Relaxed structures from a DFT study of the asymmetric 45.0° tilt grain boundary about [110], (-2 2 7)/(-5 5 3) in CsCl-type RuAl

They can include metastable forms and reference structures, such as a clean host or a free molecule. Learned potentials proposed many of the starting structures, and made any amorphous part.

A form of the boundary (246 Al and 246 Ru atoms), relaxed in r2SCAN:
492
Lattice="8.4373 0 -0.0015 2.1093 16.0635 0.0102 4.1591 -5.8882 48.8461" pbc="T T T"
Ru 5.273 8.032 0
Al 3.164 3.519 0.211
Al 7.382 3.517 0.205
Ru 3.163 15.08 0.386
Ru 7.384 15.078 0.392
Al 5.273 10.565 0.585
Al 9.493 10.567 0.585
Ru 3.164 6.055 0.798
Ru 7.383 6.053 0.796
Al 1.054 1.548 0.996
Al 5.273 1.557 0.979
Ru 5.277 13.1 1.179
Ru 9.49 13.107 1.167
Al 3.164 8.593 1.375
Al 7.383 8.59 1.376
Ru 1.054 4.086 1.586
Ru 5.274 4.087 1.582
Al 5.27 15.64 1.77
Al 9.495 15.641 1.772
Ru 3.167 11.131 1.957
Ru 7.381 11.13 1.951
Al 5.277 6.615 2.176
Al 9.491 6.616 2.172
Ru 3.164 2.111 2.374
Ru 7.381 2.114 2.374
Al 3.163 13.677 2.541
Al 7.385 13.672 2.558
Ru 5.273 9.147 2.748
Ru 9.494 9.15 2.749
Al 3.167 4.64 2.973
Al 7.38 4.646 2.974
Ru 5.273 0.156 3.136
Ru 1.055 0.143 3.158
Al 5.282 11.69 3.342
Al 9.486 11.708 3.317
Ru 3.163 7.176 3.55
Ru 7.387 7.179 3.551
Al 1.054 2.679 3.754
Al 5.272 2.687 3.753
Ru 5.268 14.236 3.931
Ru 9.499 14.241 3.932
Al 3.171 9.719 4.125
Al 7.376 9.722 4.117
Ru 5.273 5.207 4.355
Ru 9.493 5.209 4.354
Al 3.165 0.705 4.546
Al 7.381 0.708 4.544
Ru 3.164 12.266 4.693
Ru 7.385 12.264 4.72
Al 5.276 7.729 4.93
Al 9.498 7.737 4.929
Ru 7.384 3.242 5.15
Ru 3.16 3.239 5.152
Al 3.166 14.796 5.325
Al 7.383 14.842 5.265
Ru 5.281 10.274 5.499
Ru 9.485 10.306 5.455
Al 3.162 5.752 5.746
Al 7.386 5.759 5.747
Ru 1.054 1.288 5.918
Ru 5.273 1.295 5.911
Al 5.251 12.809 6.085
Al 9.515 12.82 6.088
Ru 3.175 8.297 6.284
Ru 7.386 8.304 6.274
Al 5.273 3.799 6.549
Al 9.488 3.812 6.54
Ru 3.165 -0.709 6.707
Ru 7.383 -0.703 6.706
Al 3.161 10.866 6.835
Al 7.385 10.841 6.89
Ru 5.273 6.302 7.121
Ru 9.495 6.336 7.132
Al 3.164 1.807 7.32
Al 7.38 1.817 7.32
Ru 7.381 13.445 7.373
Al 9.467 8.945 7.542
Ru 3.165 13.377 7.505
Al 5.333 8.837 7.643
Al 1.057 -0.139 8.016
Al 5.274 -0.104 8.02
Ru 3.151 4.323 7.957
Ru 7.39 4.337 7.956
Ru 5.251 11.378 8.26
Ru 9.515 11.402 8.268
Al 3.221 6.807 8.492
Al 7.318 6.853 8.48
Ru 9.49 2.31 8.734
Ru 5.27 2.364 8.712
Ru 3.188 9.322 8.914
Al 5.29 13.87 8.862
Al 9.467 13.881 8.864
Ru 7.409 9.384 9.12
Al 9.486 4.875 9.344
Al 5.266 4.918 9.386
Al 7.373 12.176 9.374
Ru 3.111 0.287 9.579
Ru 7.438 0.291 9.572
Ru 9.491 7.517 9.595
Al 3.17 11.892 9.685
Ru 5.261 7.476 9.875
Al 3.178 2.878 10.07
Al 7.358 2.888 10.061
Ru 3.161 14.492 10.118
Ru 7.376 14.629 10.17
Al 5.102 9.896 10.276
Al 9.748 9.895 10.291
Al 5.287 1.012 10.784
Ru 3.049 5.623 10.829
Ru 7.47 5.611 10.812
Ru 9.494 0.824 10.966
Ru 5.334 12.363 11.149
Al 7.405 10.659 11.24
Ru 9.411 12.345 11.152
Ru 9.482 3.187 11.443
Ru 5.26 3.399 11.557
Ru 3.202 8.491 11.733
Al 9.451 7.165 11.873
Ru 7.18 8.351 11.922
Ru 3.055 -0.947 12.023
Ru 7.46 -0.939 12.007
Al 5.26 6.223 11.966
Al 3.145 13.413 12.169
Al 7.371 13.453 12.194
Al 3.168 3.936 12.614
Al 7.354 3.928 12.61
Al 5.239 9.973 12.861
Al 9.471 9.976 12.868
Ru 9.477 5.121 13.11
Al 5.247 0.101 13.199
Ru 3.139 11.269 13.207
Al 9.467 0.175 13.292
Ru 3.164 1.602 13.45
Ru 7.356 11.348 13.44
Ru 7.327 1.597 13.451
Al 3.095 6.537 13.562
Al 7.398 6.467 13.644
Al 5.214 12.724 13.856
Al 9.503 12.723 13.866
Ru 5.24 7.751 14.038
Al 5.244 2.94 14.245
Ru 9.455 7.869 14.18
Al 9.467 2.889 14.294
Ru 7.356 14.082 14.51
Ru 11.575 14.091 14.48
Al 7.322 9.15 14.694
Al 3.161 9.172 14.654
Al 3.139 -0.569 14.983
Al 7.355 -0.57 14.983
Ru 3.123 4.316 14.996
Ru 7.362 4.291 15
Ru 5.24 10.551 15.287
Ru 9.467 10.551 15.298
Al 5.244 5.691 15.519
Ru 5.245 0.769 15.581
Ru 9.465 0.767 15.634
Al 9.454 5.696 15.581
Al 11.573 11.896 15.8
Al 7.356 11.911 15.925
Ru 3.134 7.023 16.07
Ru 7.342 7.023 16.101
Al 3.147 2.086 16.163
Al 7.344 2.074 16.172
Ru 5.241 13.303 16.385
Ru 9.469 13.307 16.392
Al 5.232 8.372 16.625
Al 9.464 8.385 16.695
Ru 5.243 3.486 16.787
Ru 9.465 3.462 16.841
Al 5.242 -1.403 17.021
Al 9.467 -1.417 17.019
Ru 7.344 9.736 17.241
Ru 3.137 9.754 17.227
Al 3.136 4.86 17.483
Al 7.35 4.854 17.485
Ru 3.134 -0.052 17.565
Ru 7.355 -0.057 17.566
Al 5.246 11.126 17.798
Al 9.455 11.122 17.802
Ru 5.241 6.216 18.044
Al 5.245 1.294 18.145
Ru 9.46 6.208 18.065
Al 9.462 1.292 18.185
Ru 7.352 12.478 18.406
Ru 11.569 12.463 18.368
Al 3.129 7.572 18.596
Al 7.353 7.569 18.615
Ru 3.136 2.652 18.755
Ru 7.352 2.65 18.756
Al 3.128 -2.232 18.935
Al 7.356 -2.232 18.941
Ru 5.238 8.931 19.172
Ru 9.462 8.938 19.198
Al 5.243 4.015 19.352
Al 9.461 4.007 19.365
Ru 5.242 -0.875 19.546
Ru 9.461 -0.883 19.55
Al 7.347 10.29 19.756
Al 11.573 10.293 19.755
Ru 3.133 5.387 19.977
Ru 7.35 5.383 19.979
Al 3.131 0.477 20.112
Al 7.352 0.476 20.112
Ru 9.459 11.65 20.334
Ru 5.242 11.652 20.332
Al 5.242 6.754 20.555
Al 9.459 6.752 20.564
Ru 5.241 1.836 20.699
Ru 9.46 1.833 20.719
Al 7.35 13.011 20.926
Al 11.569 13.004 20.907
Ru 7.35 8.112 21.133
Ru 11.569 8.11 21.127
Al 3.133 3.192 21.293
Al 7.349 3.191 21.294
Ru 3.13 -1.699 21.489
Ru 7.352 -1.7 21.491
Al 5.24 9.471 21.703
Al 9.461 9.471 21.719
Ru 5.24 4.559 21.892
Ru 9.46 4.556 21.895
Al 5.24 -0.343 22.078
Al 9.459 -0.344 22.086
Ru 7.349 10.828 22.287
Ru 11.57 10.83 22.286
Al 3.13 5.928 22.497
Al 7.351 5.928 22.497
Ru 3.131 1.018 22.655
Ru 7.349 1.017 22.654
Al 5.242 12.189 22.868
Al 9.457 12.187 22.868
Ru 5.24 7.289 23.072
Ru 9.459 7.288 23.08
Al 5.24 2.375 23.241
Al 9.458 2.374 23.251
Ru 9.459 -2.522 23.447
Ru 5.24 -2.518 23.452
Al 7.35 8.651 23.662
Al 11.567 8.651 23.659
Ru 3.131 3.738 23.83
Ru 7.348 3.738 23.83
Al 3.128 -1.159 24.026
Al 7.351 -1.159 24.028
Ru 5.239 10.009 24.234
Ru 9.458 10.01 24.243
Al 5.24 5.106 24.426
Al 9.458 5.102 24.425
Ru 5.239 0.197 24.608
Ru 9.458 0.198 24.616
Al 7.346 11.367 24.823
Al 11.569 11.367 24.824
Ru 7.349 6.469 25.021
Ru 11.566 6.469 25.02
Al 3.13 1.557 25.192
Al 7.347 1.556 25.188
Ru 5.238 12.73 25.403
Ru 9.457 12.725 25.399
Al 5.239 7.833 25.599
Al 9.457 7.833 25.61
Ru 5.238 2.919 25.771
Ru 9.457 2.919 25.779
Al 5.24 -1.979 25.983
Al 9.455 -1.981 25.983
Ru 7.348 9.191 26.197
Ru 11.566 9.189 26.195
Al 7.346 4.28 26.353
Al 11.567 4.279 26.354
Ru 3.127 -0.623 26.565
Ru 7.349 -0.621 26.564
Al 5.238 10.552 26.764
Al 9.457 10.55 26.773
Ru 9.457 5.648 26.958
Ru 5.237 5.651 26.956
Al 5.237 0.736 27.131
Al 9.458 0.736 27.147
Ru 7.345 11.907 27.36
Ru 11.567 11.906 27.362
Al 7.348 7.016 27.557
Al 11.564 7.015 27.558
Ru 3.128 2.097 27.724
Ru 7.347 2.096 27.717
Al 3.128 -2.796 27.943
Al 7.347 -2.804 27.925
Ru 5.237 8.375 28.131
Ru 9.456 8.372 28.152
Al 5.238 3.455 28.286
Al 9.455 3.454 28.296
Ru 5.238 -1.443 28.517
Ru 9.455 -1.445 28.519
Al 7.345 9.732 28.738
Al 11.566 9.731 28.739
Ru 7.348 4.824 28.872
Ru 11.564 4.821 28.874
Al 3.125 -0.086 29.096
Al 7.35 -0.083 29.095
Ru 5.236 11.09 29.3
Ru 9.455 11.083 29.305
Al 5.236 6.2 29.486
Al 9.454 6.192 29.499
Ru 5.235 1.269 29.653
Ru 9.459 1.276 29.678
Al 7.341 12.439 29.909
Al 11.569 12.439 29.916
Ru 7.346 7.557 30.095
Ru 11.562 7.556 30.096
Al 7.345 2.638 30.235
Al 11.568 2.635 30.254
Ru 7.345 -2.271 30.445
Ru 3.128 -2.255 30.482
Al 5.235 8.916 30.666
Al 9.453 8.913 30.705
Ru 5.237 4 30.786
Ru 9.456 3.991 30.806
Al 5.242 -0.914 31.049
Al 9.451 -0.919 31.053
Ru 7.342 10.264 31.284
Ru 11.563 10.26 31.286
Al 11.561 5.347 31.368
Al 7.347 5.353 31.366
Ru 7.353 0.472 31.61
Ru 11.561 0.454 31.624
Al 5.23 11.625 31.831
Al 9.455 11.61 31.83
Ru 5.232 6.745 32.009
Ru 9.454 6.721 32.064
Al 5.233 1.822 32.156
Al 9.466 1.835 32.226
Ru 5.228 -3.1 32.459
Ru 9.457 -3.095 32.466
Al 7.353 8.133 32.678
Al 11.551 8.122 32.687
Ru 7.355 3.185 32.75
Ru 11.563 3.184 32.781
Al 7.341 -1.704 32.926
Al 3.125 -1.688 33.051
Ru 5.232 9.441 33.216
Al 5.243 4.512 33.27
Al 9.453 4.516 33.331
Ru 9.452 9.438 33.269
Ru 5.23 -0.343 33.552
Ru 9.457 -0.344 33.564
Ru 7.336 5.917 33.851
Ru 11.574 5.891 33.854
Al 7.342 10.778 33.868
Al 11.558 10.777 33.868
Al 11.536 1.035 34.197
Al 7.375 1.057 34.156
Ru 7.341 -3.875 34.34
Ru 3.122 -3.884 34.371
Al 5.23 7.318 34.557
Al 9.453 7.267 34.606
Ru 5.243 2.338 34.671
Ru 9.457 2.456 34.812
Al 5.195 -2.516 34.985
Al 9.483 -2.517 34.995
Al 7.299 3.741 35.207
Al 11.603 3.67 35.289
Ru 7.341 -1.141 35.411
Ru 7.37 8.61 35.4
Ru 11.533 8.605 35.401
Ru 11.559 -1.062 35.644
Al 5.23 10.032 35.559
Ru 5.22 5.086 35.741
Al 9.45 10.106 35.652
Al 5.226 0.232 35.983
Al 9.458 0.235 35.989
Al 7.343 6.28 36.241
Al 11.529 6.272 36.237
Al 7.326 -3.245 36.657
Al 11.552 -3.205 36.682
Ru 7.237 11.146 36.844
Ru 11.642 11.154 36.827
Ru 7.517 1.856 36.929
Al 9.437 3.984 36.885
Al 5.246 3.042 36.978
Ru 11.495 1.717 37.117
Ru 9.437 6.808 37.293
Ru 5.215 7.021 37.407
Al 7.293 -0.451 37.61
Ru 9.363 -2.156 37.702
Ru 5.286 -2.138 37.698
Ru 5.203 9.383 37.885
Ru 7.227 4.596 38.038
Ru 11.648 4.584 38.022
Al 9.41 9.195 38.066
Al 4.949 0.312 38.56
Al 9.596 0.311 38.575
Ru 7.321 -4.421 38.68
Ru 11.536 -4.285 38.733
Al 7.34 7.319 38.789
Al 11.519 7.329 38.781
Ru 9.436 2.731 38.976
Al 11.527 -1.685 39.166
Ru 5.206 2.69 39.255
Ru 7.259 9.916 39.279
Ru 11.586 9.921 39.272
Al 7.324 -1.969 39.477
Al 5.211 5.333 39.507
Al 9.431 5.289 39.464
Ru 7.288 0.824 39.731
Ru 11.509 0.885 39.937
Al 5.23 -3.673 39.987
Al 9.407 -3.663 39.989
Ru 9.427 7.844 40.138
Ru 5.207 7.897 40.117
Al 7.379 3.355 40.371
Al 11.476 3.401 40.359
Ru 5.182 -1.195 40.583
Ru 9.446 -1.171 40.591
Al 9.423 10.311 40.83
Al 13.641 10.347 40.835
Ru 7.308 5.87 40.895
Ru 11.546 5.884 40.894
Al 9.364 1.37 41.207
Ru 11.532 -3.169 41.345
Al 5.23 1.262 41.308
Ru 7.316 -3.238 41.478
Al 7.317 8.391 41.531
Al 11.534 8.401 41.53
Ru 5.202 3.872 41.718
Ru 9.424 3.906 41.73
Al 11.537 -0.659 42.016
Al 7.313 -0.634 41.961
Ru 7.314 10.91 42.145
Ru 11.532 10.917 42.143
Al 5.209 6.395 42.311
Al 9.424 6.408 42.302
Ru 7.311 1.903 42.576
Ru 11.522 1.91 42.566
Al 5.182 -2.613 42.762
Al 9.446 -2.601 42.765
Ru 9.424 8.913 42.94
Ru 13.643 8.919 42.932
Al 7.311 4.449 43.104
Al 11.535 4.455 43.105
Ru 5.212 -0.098 43.395
Ru 9.417 -0.066 43.352
Al 11.531 -4.589 43.526
Al 7.314 -4.635 43.585
Ru 7.313 6.966 43.701
Ru 11.537 6.969 43.698
Al 5.199 2.47 43.922
Al 9.421 2.478 43.921
Ru 7.312 -2.056 44.131
Ru 11.533 -2.059 44.157
Al 7.316 9.499 44.306
Al 11.532 9.502 44.305
Ru 5.204 4.998 44.497
Ru 9.425 5.001 44.496
Al 7.321 0.485 44.734
Al 11.526 0.488 44.726
Ru 5.198 -4.034 44.918
Ru 9.43 -4.028 44.92
Al 9.425 7.52 45.097
Al 13.643 7.528 45.097
Ru 7.31 3.029 45.3
Ru 11.534 3.031 45.3
Al 5.211 -1.501 45.534
Al 9.415 -1.482 45.509
Ru 9.424 10.051 45.714
Ru 13.642 10.065 45.693
Al 7.317 5.561 45.877
Al 11.531 5.567 45.878
Ru 5.203 1.057 46.102
Ru 9.425 1.061 46.103
Al 7.312 -3.464 46.293
Al 11.534 -3.469 46.31
Ru 7.316 8.094 46.477
Ru 11.533 8.097 46.476
Al 5.206 3.591 46.679
Al 9.42 3.593 46.675
Ru 7.316 -0.923 46.9
Ru 11.53 -0.923 46.894
Al 5.202 -5.433 47.078
Al 9.427 -5.432 47.081
Ru 9.423 6.121 47.268
Ru 13.644 6.121 47.264
Al 7.314 1.617 47.475
Al 11.533 1.615 47.475
Ru 5.208 -2.899 47.684
Ru 9.42 -2.893 47.672
Al 9.424 8.651 47.871
Al 13.643 8.659 47.855
Ru 7.314 4.155 48.055
Ru 11.533 4.152 48.053
Al 5.204 -0.36 48.266
Al 9.425 -0.357 48.266
Ru 7.313 -4.87 48.459
Ru 11.534 -4.873 48.464
Al 7.316 6.69 48.645
Al 11.533 6.688 48.64
Ru 5.214 2.144 48.846
